Relaxed crystal structures

NaLa2OsO6 (P21/c), relaxed in PBE:
{"group": "P2_1/c", "cell": {"a": 5.653, "b": 6.018, "c": 9.845, "beta": 124.4}, "sites": [["Na", "2a", 0, 0, 0], ["La", "4e", 0.2283, 0.0658, 0.7466], ["Os", "2d", 0.5, 0, 0.5], ["O", "4e", 0.1616, 0.174, 0.4496], ["O", "4e", 0.2666, 0.7228, 0.4324], ["O", "4e", 0.3858, 0.0491, 0.2712]]}

RbNaFe2O4 (C2221), relaxed in PBE:
{"group": "C222_1", "cell": {"a": 7.821, "b": 8.645, "c": 7.572}, "sites": [["Na", "4a", 0.8103, 0, 0], ["Rb", "4b", 0, 0.2942, 0.25], ["Fe", "4a", 0.1967, 0, 0], ["Fe", "4b", 0, 0.7055, 0.25], ["O", "8c", 0.3149, 0.9257, 0.8006], ["O", "8c", 0.5523, 0.3404, 0.0681]]}

CsNaFe2O4 (Pma2), relaxed in PBE:
{"group": "Pma2", "cell": {"a": 6.127, "b": 8.094, "c": 5.586}, "sites": [["Cs", "2c", 0.25, 0.3431, 0], ["Na", "2a", 0, 0, 0.4913], ["Fe", "2c", 0.25, 0.6234, 0.4986], ["Fe", "2c", 0.25, 0.8793, 0.9991], ["O", "2a", 0, 0, 0.0769], ["O", "2b", 0, 0.5, 0.5586], ["O", "2c", 0.25, 0.6921, 0.1833], ["O", "2c", 0.25, 0.829, 0.6704]]}

RbNaFe2O4 (Ama2), relaxed in PBE:
{"group": "Ama2", "cell": {"a": 9.22, "b": 9.973, "c": 5.624}, "sites": [["Na", "4b", 0.25, 0.6767, 0.08], ["Rb", "4b", 0.25, 0.9996, 0.082], ["Fe", "8c", 0.0658, 0.3254, 0.0962], ["O", "4b", 0.25, 0.2967, 0.2217], ["O", "4a", 0, 0.5, 0.1296], ["O", "8c", 0.9392, 0.2198, 0.2751]]}
